Relaxed structures: P63/mmc WS2(0001) on R-3c Cr2O3(0001)

7 cells of WS2(0001) on 3 of Cr2O3(0001), with [1-540] along [10-10]; the film is strained by +2.2% and +2.2% in the plane and −0.5% along its normal. The learned potential PET-MAD placed the film on the substrate, for up to three pairs of terminations. DFT then relaxed up to 6 Å on each side of the interface, with the rest of the substrate held and the rest of the film rigid, and the same atoms of each slab alone.

The interface (48 Cr, 72 O, 56 S and 28 W atoms), relaxed in r2SCAN+rVV10:
204
Lattice="0 8.5616 0 -7.4145 -4.2808 0 0 0 53.76" pbc="T T F"
Cr -2.473 -1.426 6.613
Cr -4.945 2.854 6.613
Cr -0.002 2.854 6.613
O -5.656 -1.366 6.771
O -3.406 0.067 6.773
O -5.771 1.299 6.772
O -0.827 1.299 6.772
O -3.185 2.915 6.771
O -5.878 4.348 6.773
O -0.935 4.348 6.773
O -3.299 5.579 6.772
O -0.713 7.196 6.771
Cr -4.944 -2.854 7.681
Cr -2.472 1.427 7.681
Cr -0.001 5.707 7.681
Cr -4.944 0 8.028
Cr -0.001 0 8.028
Cr -2.472 4.281 8.028
O -6.471 -2.86 9.03
O -4.184 -1.527 9.029
O -6.646 0.105 9.028
O -1.703 0.105 9.028
O -3.999 1.421 9.03
O -6.655 2.754 9.029
O -1.712 2.754 9.029
O -4.175 4.386 9.028
O -1.528 5.701 9.03
Cr -2.472 -1.427 9.88
Cr -4.944 2.854 9.88
Cr -0.001 2.854 9.88
Cr -4.943 -2.853 10.458
Cr -2.472 1.427 10.458
Cr 0 5.708 10.458
O -5.894 -1.427 11.299
O -3.232 -0.11 11.299
O -5.703 1.537 11.299
O -0.76 1.537 11.299
O -3.422 2.854 11.299
O -5.703 4.171 11.299
O -0.76 4.171 11.299
O -3.232 5.818 11.299
O -0.951 7.135 11.299
Cr -4.943 0 12.247
Cr 0 0 12.247
Cr -2.471 4.281 12.247
Cr -2.471 -1.427 12.621
Cr -4.943 2.854 12.621
Cr 0 2.854 12.621
O -6.654 -2.964 13.57
O -4.183 -1.317 13.57
O -6.463 0 13.57
O -1.52 0 13.57
O -4.183 1.317 13.57
O -6.654 2.964 13.57
O -1.711 2.964 13.57
O -3.992 4.281 13.57
O -1.711 5.598 13.57
Cr -4.943 -2.854 14.518
Cr -2.471 1.427 14.518
Cr 0 5.708 14.518
Cr -4.943 0 14.892
Cr 0 0 14.892
Cr -2.471 4.281 14.892
O -5.703 -1.537 15.841
O -3.232 0.11 15.841
O -5.894 1.427 15.841
O -0.951 1.427 15.841
O -3.232 2.744 15.841
O -5.703 4.391 15.841
O -0.76 4.391 15.841
O -3.422 5.708 15.841
O -0.76 7.024 15.841
Cr -2.471 -1.427 16.789
Cr -4.943 2.854 16.789
Cr 0 2.854 16.789
Cr -4.943 -2.854 17.163
Cr -2.471 1.427 17.163
Cr 0 5.708 17.163
O -6.654 -2.744 18.112
O -3.992 -1.427 18.112
O -6.654 -0.11 18.112
O -1.711 -0.11 18.112
O -4.183 1.537 18.112
O -6.463 2.854 18.112
O -1.52 2.854 18.112
O -4.183 4.171 18.112
O -1.711 5.818 18.112
Cr -4.943 0 19.058
Cr -2.471 4.282 19.056
Cr 0 8.56 19.055
Cr -2.471 -1.424 19.426
Cr -4.94 2.853 19.426
Cr -0.002 2.853 19.426
O -5.703 -1.336 20.368
O -3.404 0.017 20.378
O -5.728 1.328 20.37
O -0.785 1.321 20.371
O -3.222 2.939 20.373
O -5.874 4.297 20.362
O -0.925 4.301 20.366
O -3.254 5.61 20.366
O -0.754 7.212 20.367
Cr -4.948 -2.851 21.396
Cr -7.411 1.425 21.419
Cr -2.466 1.428 21.418
Cr -4.953 0.009 21.636
Cr -7.412 4.268 21.627
Cr -2.459 4.288 21.626
O -6.516 -2.899 22.604
O -4.212 -1.477 22.618
O -6.613 0.073 22.636
O -1.651 0.08 22.626
O -4.033 1.393 22.631
O -6.63 2.793 22.615
O -1.703 2.811 22.62
O -4.124 4.379 22.594
O -1.571 5.698 22.621
Cr -2.499 -1.419 23.13
Cr -4.917 2.871 23.146
Cr -7.407 -1.447 23.168
S -6.482 -2.142 25.626
S -3.271 -1.558 25.631
S -5.412 0.902 25.626
S -2.233 1.505 25.619
S -4.362 3.924 25.632
S -1.166 4.547 25.624
S -0.121 7.62 25.628
W -6.821 -0.322 27.179
W -3.642 0.286 27.166
W -0.474 0.893 27.167
W -5.772 2.723 27.183
W -2.582 3.331 27.17
W -4.704 5.783 27.166
W -1.519 6.39 27.175
S -6.466 -2.168 28.706
S -3.294 -1.557 28.704
S -5.403 0.893 28.718
S -2.234 1.501 28.712
S -4.352 3.953 28.709
S -1.174 4.556 28.717
S -0.122 7.623 28.718
S -6.82 -0.331 31.823
S -3.643 0.281 31.823
S -0.465 0.892 31.823
S -5.761 2.727 31.823
S -2.583 3.339 31.823
S -4.702 5.785 31.823
S -1.524 6.396 31.823
W -6.468 -2.166 33.366
W -3.29 -1.554 33.366
W -5.409 0.892 33.366
W -2.231 1.504 33.366
W -4.35 3.95 33.366
W -1.172 4.561 33.366
W -0.113 7.619 33.366
S -6.82 -0.331 34.91
S -3.642 0.28 34.91
S -0.465 0.892 34.91
S -5.761 2.727 34.91
S -2.583 3.338 34.91
S -4.702 5.784 34.91
S -1.524 6.396 34.91
S -6.469 -2.168 37.996
S -3.291 -1.556 37.996
S -5.409 0.89 37.996
S -2.232 1.501 37.996
S -4.35 3.947 37.996
S -1.173 4.559 37.996
S -0.113 7.617 37.996
W -6.821 -0.333 39.54
W -3.643 0.278 39.54
W -0.466 0.89 39.54
W -5.762 2.724 39.54
W -2.584 3.336 39.54
W -4.702 5.782 39.54
W -1.525 6.394 39.54
S -6.468 -2.168 41.083
S -3.291 -1.556 41.083
S -5.409 0.89 41.083
S -2.231 1.501 41.083
S -4.35 3.948 41.083
S -1.172 4.559 41.083
S -0.113 7.617 41.083
S -6.82 -0.33 44.136
S -3.642 0.282 44.136
S -0.465 0.893 44.136
S -5.761 2.728 44.136
S -2.583 3.339 44.136
S -4.702 5.786 44.136
S -1.524 6.397 44.136
W -6.467 -2.167 45.68
W -3.289 -1.555 45.68
W -5.408 0.891 45.68
W -2.23 1.503 45.68
W -4.348 3.949 45.68
W -1.171 4.56 45.68
W -0.112 7.618 45.68
S -6.821 -0.332 47.224
S -3.643 0.28 47.224
S -0.465 0.891 47.224
S -5.761 2.726 47.224
S -2.584 3.337 47.224
S -4.702 5.784 47.224
S -1.524 6.395 47.224

The strained slab of P63/mmc WS2(0001) alone (56 S and 28 W atoms), relaxed in r2SCAN+rVV10:
84
Lattice="0 8.5616 0 -7.4145 -4.2808 0 0 0 34.56" pbc="T T F"
S -6.455 -2.173 6.486
S -3.277 -1.561 6.486
S -5.396 0.885 6.486
S -2.218 1.497 6.486
S -4.337 3.943 6.486
S -1.159 4.554 6.486
S -0.099 7.612 6.486
W -6.808 -0.337 8.026
W -3.63 0.274 8.026
W -0.452 0.886 8.026
W -5.748 2.72 8.026
W -2.571 3.332 8.026
W -4.689 5.778 8.026
W -1.511 6.39 8.026
S -6.455 -2.172 9.567
S -3.277 -1.561 9.567
S -5.395 0.885 9.567
S -2.218 1.497 9.567
S -4.336 3.943 9.567
S -1.159 4.554 9.567
S -0.1 7.612 9.567
S -6.809 -0.338 12.649
S -3.631 0.274 12.649
S -0.454 0.885 12.649
S -5.75 2.72 12.649
S -2.572 3.332 12.649
S -4.691 5.778 12.649
S -1.513 6.389 12.649
W -6.457 -2.173 14.192
W -3.279 -1.561 14.192
W -5.398 0.885 14.192
W -2.22 1.497 14.192
W -4.338 3.943 14.192
W -1.161 4.554 14.192
W -0.101 7.612 14.192
S -6.809 -0.338 15.736
S -3.631 0.273 15.736
S -0.453 0.885 15.736
S -5.75 2.72 15.736
S -2.572 3.331 15.736
S -4.69 5.777 15.736
S -1.513 6.389 15.736
S -6.457 -2.175 18.823
S -3.28 -1.564 18.823
S -5.398 0.883 18.823
S -2.221 1.494 18.823
S -4.339 3.94 18.823
S -1.161 4.552 18.823
S -0.102 7.609 18.823
W -6.81 -0.34 20.366
W -3.632 0.271 20.366
W -0.454 0.883 20.366
W -5.75 2.717 20.366
W -2.573 3.329 20.366
W -4.691 5.775 20.366
W -1.514 6.386 20.366
S -6.457 -2.175 21.909
S -3.279 -1.563 21.909
S -5.398 0.883 21.909
S -2.22 1.494 21.909
S -4.338 3.941 21.909
S -1.161 4.552 21.909
S -0.102 7.61 21.909
S -6.809 -0.337 24.962
S -3.631 0.275 24.962
S -0.453 0.886 24.962
S -5.75 2.721 24.962
S -2.572 3.332 24.962
S -4.69 5.778 24.962
S -1.513 6.39 24.962
W -6.456 -2.174 26.506
W -3.278 -1.562 26.506
W -5.396 0.884 26.506
W -2.219 1.496 26.506
W -4.337 3.942 26.506
W -1.16 4.553 26.506
W -0.1 7.611 26.506
S -6.809 -0.339 28.05
S -3.632 0.273 28.05
S -0.454 0.884 28.05
S -5.75 2.719 28.05
S -2.572 3.33 28.05
S -4.691 5.777 28.05
S -1.513 6.388 28.05
